Relaxed surfaces of MnSiO3 (R-3)

Miller indices refer to the conventional cell with roughly a = 4.8 Å, c = 14.2 Å. A slab's termination, or an adsorbate's site, needn't be the most stable one. Unless it was free, the lattice is the bulk crystal's, which may come from another functional.

A (0001) slab (6 Mn, 18 O and 6 Si atoms), relaxed in r2SCAN+U:
30
Lattice="4.7912 0 0 -2.3956 4.1493 0 0 0 27.76" pbc="T T F"
Mn 0 0 7.464
O 1.857 0.009 8.089
O 3.855 1.604 8.089
O 1.475 2.537 8.089
Si 0 2.766 9.027
Si 2.396 1.383 9.112
O 0.89 1.589 10.078
O -1.464 2.584 10.078
O 0.574 4.125 10.078
Mn 0 0 11.058
Mn 0 2.766 11.92
O 1.453 0.187 12.884
O 3.903 1.164 12.884
O 1.832 2.798 12.884
Si 2.396 1.383 13.794
Si 0 0 13.966
O 3.284 0.219 14.876
O 0.943 1.196 14.876
O 2.96 2.735 14.876
Mn 0 2.766 15.84
Mn 2.396 1.383 16.703
O -0.574 1.407 17.682
O 1.464 2.949 17.682
O -0.89 3.943 17.682
Si 0 0 18.649
Si 0 2.766 18.733
O 0.539 1.374 19.671
O -1.475 2.996 19.671
O 0.936 3.929 19.671
Mn 2.396 1.383 20.296

A (10-11) slab (6 Mn, 18 O and 6 Si atoms), relaxed in r2SCAN+U:
30
Lattice="4.7912 0 0 -2.3956 4.982 0 0 0 25.8862" pbc="T T F"
O 3.595 1.738 7.003
O 1.01 0.093 7.658
Si -0.016 1.307 7.95
Mn 2.624 3.194 7.968
O 0.726 2.66 8.63
Mn -0.106 4.889 9.345
O 4.147 0.862 9.444
O -1.391 3.233 10.129
Si 0.018 2.149 10.436
O 1.545 1.334 10.792
O 0.919 3.52 11.092
Si 2.426 2.758 11.589
O 3.869 1.698 11.815
Mn -0.003 4.941 12.296
O -1.826 4.032 12.67
O 1.828 2.108 13.213
Mn 0.005 1.199 13.586
O 0.924 4.442 14.068
Si 2.367 3.382 14.294
O -0.918 2.619 14.79
O -1.544 4.806 15.091
Si -0.016 3.99 15.447
O 1.392 2.907 15.753
O 3.041 0.295 16.44
Mn 0.107 1.251 16.538
O -0.726 3.479 17.252
Mn 2.167 2.944 17.914
Si 0.016 4.831 17.933
O 1.386 1.063 18.225
O 1.194 4.398 18.881

A (11-23) slab (10 Mn, 30 O and 10 Si atoms), relaxed in r2SCAN+U with the first 18 atoms held:
50
Lattice="5.528 0 0 2.0763 8.0346 0 0 0 25.4287" pbc="T T F"
O 3.292 1.811 11.424
Mn 2.379 6.528 11.447
O 5.805 2.818 11.521
O 4.063 4.891 11.473
Mn 2.448 3.653 11.84
O 6.292 5.289 11.814
O 4.551 7.363 11.765
O 4.987 0.335 11.862
Si 3.374 0.557 12.676
Si 4.905 5.875 12.752
O 1.987 1.142 13.615
Mn 5.831 2.779 13.589
O 3.292 6.097 13.567
O 5.805 7.103 13.663
O 2.474 3.614 13.908
O 4.216 1.54 13.956
O 4.987 4.621 14.004
Mn 2.448 7.939 13.982
O 4.983 1.984 7.07
O 1.672 4.767 7.421
O 6.358 7.376 7.507
Si 4.225 0.929 7.966
Mn 1.057 2.746 7.997
Si 6.778 6.041 8.328
O 2.651 1.193 8.369
Mn 3.266 4.361 8.681
O 5.444 5.728 9.315
O 2.584 6.359 9.28
O 5.092 0.836 9.425
Mn 4.241 7.597 9.544
O 4.606 3.251 9.627
O 1.581 3.877 9.859
Si 5.586 4.354 10.518
Si 4.794 1.761 10.741
Si 3.485 4.67 14.688
Si 2.693 2.078 14.91
O 1.17 2.555 15.57
O 3.673 3.181 15.802
Mn 6.115 6.87 15.884
O 3.188 5.596 16.004
O 0.167 0.073 16.148
O 2.835 0.704 16.114
Mn 5.013 2.071 16.748
Si 1.502 0.391 17.1
O 5.629 5.239 17.06
Mn 1.695 3.685 17.432
Si 4.055 5.502 17.463
O 3.997 7.091 17.922
O 1.08 1.665 18.008
O 3.297 4.447 18.359

A (10-10) slab (16 Mn, 48 O and 16 Si atoms), relaxed in r2SCAN+U:
80
Lattice="4.7912 0 0 0 14.3585 0 0 0 25.785" pbc="T T F"
O 3.446 2.583 6.859
O 0.796 0.727 6.968
Mn 4.742 13.233 7.29
O 2.866 12.637 7.525
Si 4.656 1.901 7.606
Mn 2.54 3.836 8.154
O 1.057 7.715 8.201
O 3.18 5.785 8.292
Mn 2.186 0.308 8.551
O 0.688 3.001 8.572
Si 2.187 6.904 8.942
O 4.083 1.11 8.969
Si 2.546 11.87 8.991
O 0.979 12.819 9.022
O 3.941 10.839 9.07
Mn 0.064 8.928 9.501
Mn 4.448 5.241 9.931
O 1.524 10.782 9.873
O 3.009 7.897 10.017
O 3.368 12.846 10.092
Si 0.016 2.164 10.215
O 3.395 3.297 10.195
O 1.55 6.022 10.223
Si 0.063 11.864 10.241
O 1.535 1.264 10.362
O 0.922 3.309 11.204
O 3.875 1.389 11.458
Si 2.418 2.445 11.496
Si 2.257 7.035 11.524
O 0.853 8.145 11.532
Mn 2.468 9.931 11.506
Mn 2.41 13.938 11.547
O 4.325 10.856 11.603
O 0.713 12.801 11.569
O 3.77 6.121 11.713
O 3.162 8.187 12.578
Mn 0.006 4.389 12.72
O 1.327 6.205 12.735
Si 4.693 7.327 12.815
O 1.832 1.387 12.904
O 2.963 3.405 12.87
Si 0.103 11.823 12.958
O 3.469 12.945 13.038
Mn 4.79 0.403 13.053
O 1.634 10.963 13.196
O 1.026 13.029 14.06
Mn 2.386 5.211 14.226
O 4.083 6.348 14.204
O 0.471 8.293 14.17
O 3.943 11.005 14.241
Si 2.539 12.115 14.249
Si 2.377 2.346 14.277
O 0.92 3.402 14.316
Mn 2.328 9.218 14.267
O 3.873 1.483 14.57
O 3.26 3.528 15.411
Si 4.733 7.286 15.532
O 1.4 1.494 15.578
Si 4.779 2.627 15.559
O 3.246 13.128 15.55
O 1.428 6.304 15.681
O 1.787 11.252 15.756
Mn 0.348 13.908 15.843
O 3.272 8.368 15.9
Mn 4.733 10.222 16.272
O 0.855 8.311 16.703
O 0.713 3.681 16.805
O 3.817 6.331 16.752
Si 2.25 7.28 16.782
Si 2.609 12.246 16.832
O 4.108 1.791 17.201
Mn 2.609 4.484 17.222
O 1.616 13.364 17.482
Mn 2.255 0.955 17.619
O 3.74 11.435 17.573
Si 0.139 2.89 18.168
O 1.93 6.513 18.249
Mn 0.054 5.916 18.483
O 4 4.064 18.805
O 1.349 2.207 18.915

A (2-1-13) slab (20 Mn, 60 O and 20 Si atoms), relaxed in r2SCAN+U:
100
Lattice="8.2986 0 0 -2.7662 10.7044 0 0 0 25.3844" pbc="T T F"
Mn 6.568 5.846 7.588
O -0.495 4.308 7.718
O -1.796 9.694 7.797
O 1.783 9.594 7.9
O 3.071 4.463 8.013
Mn 1.308 0.916 8.24
O 5.452 2.294 8.207
O 4.208 7.596 8.252
Mn 0.029 8.804 8.279
Si 4.073 3.305 8.594
Si 6.818 3.278 8.596
O 5.463 4.515 8.551
O -1.614 7.412 8.726
Si 2.814 8.567 8.654
Si 5.415 8.799 8.67
O 4.08 9.822 8.7
O -0.345 1.977 8.752
O 2.972 1.968 8.751
Mn 1.27 4.879 8.839
O 1.646 7.203 8.807
Mn 5.372 0.513 9.374
Mn 4.031 5.888 9.546
O 7.064 3.47 10.249
O 3.945 3.433 10.276
O 2.573 8.693 10.328
O 5.763 8.787 10.317
O 1.307 3.319 10.407
O -0.03 8.572 10.442
O 1.334 1.025 10.476
Si -0.068 2.109 10.519
O -0.007 6.282 10.539
Si 2.733 2.178 10.588
Si -1.377 7.389 10.58
Si 1.369 7.452 10.651
O 3.919 0.866 10.879
O 7.012 0.901 10.924
O 5.677 6.215 10.918
O 2.539 6.145 10.951
Mn 5.514 4.001 11.5
Mn 4.136 9.374 11.496
Mn -1.233 10.054 11.655
Mn 0.098 4.672 11.786
O -0.213 2.435 12.263
O -1.554 7.712 12.318
O 2.893 2.306 12.353
O 1.509 7.604 12.416
Si 4.152 0.976 12.609
O 5.46 2.23 12.621
O 4.109 7.564 12.63
Si 6.894 1.187 12.703
Si 2.786 6.305 12.688
O 4.22 5.261 12.771
Si 5.527 6.515 12.782
O 2.804 10.632 12.761
O 6.786 5.185 13.039
O 5.405 10.592 12.975
O 1.594 5.056 13.128
O 0.169 10.484 13.074
Mn 1.283 2.819 13.605
Mn -0.152 8.142 13.736
Mn 4.165 3.49 13.892
Mn 2.777 8.821 13.895
O 7.14 1.346 14.44
O 4.002 1.277 14.474
O 2.667 6.59 14.468
O 5.76 6.625 14.512
Si 0.012 0.039 14.74
Si 2.758 0.103 14.811
Si -1.352 5.313 14.803
O 1.388 1.209 14.853
Si 1.449 5.383 14.873
O 0.047 6.466 14.915
O -1.356 9.624 14.949
O 0.074 4.172 14.985
O 2.616 4.021 15.143
O 5.735 4.059 15.115
O 1.15 9.409 15.075
O 4.34 9.502 15.063
Mn 5.648 1.604 15.845
Mn 4.308 6.979 16.016
O 8.033 0.288 16.585
Mn 0.111 2.612 16.552
O 1.726 5.514 16.64
O 6.708 5.523 16.64
O 2.994 0.079 16.665
O 2.833 8.374 16.692
Si 1.498 9.396 16.722
Si 4.099 9.629 16.738
O 4.216 2.977 16.842
Si 2.862 4.213 16.796
Si 5.607 4.186 16.797
Mn -1.414 9.391 17.113
O 2.705 10.6 17.14
O 4.228 5.198 17.184
Mn 0.073 6.576 17.152
O 6.609 3.029 17.378
O 5.13 8.602 17.492
O 0.411 8.502 17.595
O 1.876 3.184 17.673
Mn 3.111 1.645 17.803
